Relaxed crystal structures

Pb2(C2O4)Cl2 (C2/m), relaxed in r2SCAN:
{"group": "C2/m", "cell": {"a": 5.933, "b": 5.902, "c": 9.474, "beta": 95.63}, "sites": [["Pb", "4i", 0.2332, 0, 0.2758], ["C", "4g", 0, 0.3686, 0], ["O", "8j", 0.0571, 0.2708, 0.8914], ["Cl", "4i", 0.2719, 0, 0.6164]]}

Pb2PaO4Cl (P4/mmm), relaxed in r2SCAN:
{"group": "P4/mmm", "cell": {"a": 3.87, "c": 9.194}, "sites": [["Pa", "1a", 0, 0, 0], ["Pb", "2h", 0.5, 0.5, 0.292], ["O", "4i", 0, 0.5, 0.1382], ["Cl", "1b", 0, 0, 0.5]]}

NaPbSCl (P4/mmm), relaxed in r2SCAN:
{"group": "P4/mmm", "cell": {"a": 4.143, "c": 5.934}, "sites": [["Pb", "1a", 0, 0, 0], ["S", "1c", 0.5, 0.5, 0], ["Na", "1d", 0.5, 0.5, 0.5], ["Cl", "1b", 0, 0, 0.5]]}

LiPbSCl (P4/mmm), relaxed in r2SCAN:
{"group": "P4/mmm", "cell": {"a": 4.102, "c": 5.759}, "sites": [["Pb", "1a", 0, 0, 0], ["S", "1c", 0.5, 0.5, 0], ["Li", "1d", 0.5, 0.5, 0.5], ["Cl", "1b", 0, 0, 0.5]]}

LiSrSCl (P4/mmm), relaxed in r2SCAN:
{"group": "P4/mmm", "cell": {"a": 4.149, "c": 5.684}, "sites": [["Sr", "1a", 0, 0, 0], ["S", "1c", 0.5, 0.5, 0], ["Li", "1d", 0.5, 0.5, 0.5], ["Cl", "1b", 0, 0, 0.5]]}

Na2PbSCl2 (I4/mmm), relaxed in r2SCAN:
{"group": "I4/mmm", "cell": {"a": 4.118, "c": 17.35}, "sites": [["Pb", "2a", 0, 0, 0], ["S", "2b", 0, 0, 0.5], ["Cl", "4e", 0, 0, 0.1732], ["Na", "4e", 0, 0, 0.335]]}

Pb2OClF (Cmme), relaxed in r2SCAN:
{"group": "Cmme", "cell": {"a": 5.757, "b": 12.635, "c": 5.784}, "sites": [["Pb", "8m", 0, 0.1025, 0.2204], ["O", "4a", 0.25, 0, 0], ["F", "4b", 0.25, 0, 0.5], ["Cl", "4g", 0, 0.25, 0.7845]]}
